Relaxed point defects in Ca5Ni17Ge8 (Amm2)

Each is one defect in a periodic cell, named by the atoms that it adds and removes. Nearby atoms may have rearranged, and its site needn't be the most stable one. Unless it was free, the lattice is the bulk crystal's, which may come from another functional.

One Ni vacancy (Ca15Ge24Ni50), relaxed in r2SCAN:
89
Lattice="3.9867 0 -8.9222 11.9602 0 0 23.9204 -12.5022 4.4611" pbc="T T T"
Ge 9.969 -2.14 -7.615
Ge 13.95 -2.128 -7.614
Ge 17.942 -2.127 -7.623
Ca 15.938 -4.861 -6.825
Ca 19.949 -4.859 -6.832
Ca 23.913 -4.861 -6.835
Ni 7.976 -1.585 -6.522
Ni 11.958 -1.571 -6.524
Ni 15.946 -1.579 -6.523
Ni 5.982 -0.009 -6.341
Ni 19.931 -7.164 -5.188
Ni 23.92 -7.158 -5.194
Ni 27.911 -7.166 -5.184
Ca 27.897 -12.496 -4.454
Ca 31.906 -12.496 -4.453
Ca 35.879 -12.491 -4.457
Ge 17.941 -6.075 -4.54
Ge 21.926 -6.004 -4.457
Ge 25.916 -6.007 -4.451
Ni 21.926 -8.352 -4.419
Ni 25.915 -8.353 -4.413
Ca 9.965 -2.621 -4.404
Ca 13.958 -2.619 -4.407
Ca 17.94 -2.626 -4.412
Ni 23.921 -9.699 -4.287
Ni 27.934 -9.687 -4.282
Ni 31.866 -9.687 -4.283
Ni 15.972 -5.067 -3.784
Ni 19.909 -5.065 -3.788
Ni 23.921 -5.036 -3.781
Ge 29.9 -10.386 -3.209
Ge 25.923 -10.361 -3.147
Ge 33.878 -10.36 -3.15
Ni 3.983 -1.216 -2.704
Ni 7.972 -1.22 -2.704
Ni 11.966 -1.209 -2.709
Ca 19.932 -7.64 -2.38
Ca 23.921 -7.633 -2.362
Ca 27.906 -7.641 -2.376
Ni 17.94 -5.038 -2.289
Ni 13.959 -4.939 -2.267
Ni 21.922 -4.95 -2.264
Ni 23.92 -10.905 -2.059
Ni 27.925 -10.901 -2.066
Ni 31.876 -10.898 -2.067
Ge 15.963 -3.46 -2.104
Ge 19.918 -3.463 -2.103
Ge 11.96 -3.444 -2.098
Ni 33.882 -12.489 -1.878
Ni 37.879 -12.488 -1.874
Ni 5.98 -2.105 -1.306
Ni 9.966 -2.117 -1.31
Ni 13.955 -2.11 -1.313
Ni 15.94 -5.359 -0.733
Ni 19.939 -5.358 -0.733
Ni 11.963 -5.346 -0.731
Ge 27.912 -12.491 -0.367
Ge 31.891 -12.492 -0.371
Ge 35.881 -12.492 -0.364
Ca 29.896 -9.874 0.044
Ge 13.953 -6.498 0.036
Ge 17.939 -6.509 -0.018
Ge 21.931 -6.498 0.009
Ni 9.965 -4.146 0.026
Ni 13.955 -4.146 0.023
Ni 17.941 -4.149 -0.006
Ca 21.934 -9.869 0.055
Ca 25.914 -9.868 0.06
Ni 7.974 -2.787 0.159
Ni 11.96 -2.794 0.17
Ni 15.948 -2.791 0.159
Ni 15.943 -7.465 0.702
Ni 19.933 -7.468 0.685
Ni 23.926 -7.46 0.707
Ni 31.894 -11.285 1.741
Ni 23.925 -11.28 1.758
Ni 27.903 -11.282 1.753
Ge 25.915 -12.475 2.142
Ge 29.899 -12.494 2.119
Ge 33.887 -12.497 2.125
Ni 17.937 -7.561 2.209
Ni 21.931 -7.563 2.216
Ni 25.915 -7.538 2.299
Ge 19.933 -9.061 2.365
Ge 23.942 -9.058 2.375
Ge 27.889 -9.059 2.374
Ni 21.934 -10.369 3.152
Ni 29.894 -10.37 3.152
Ni 25.915 -10.339 3.197
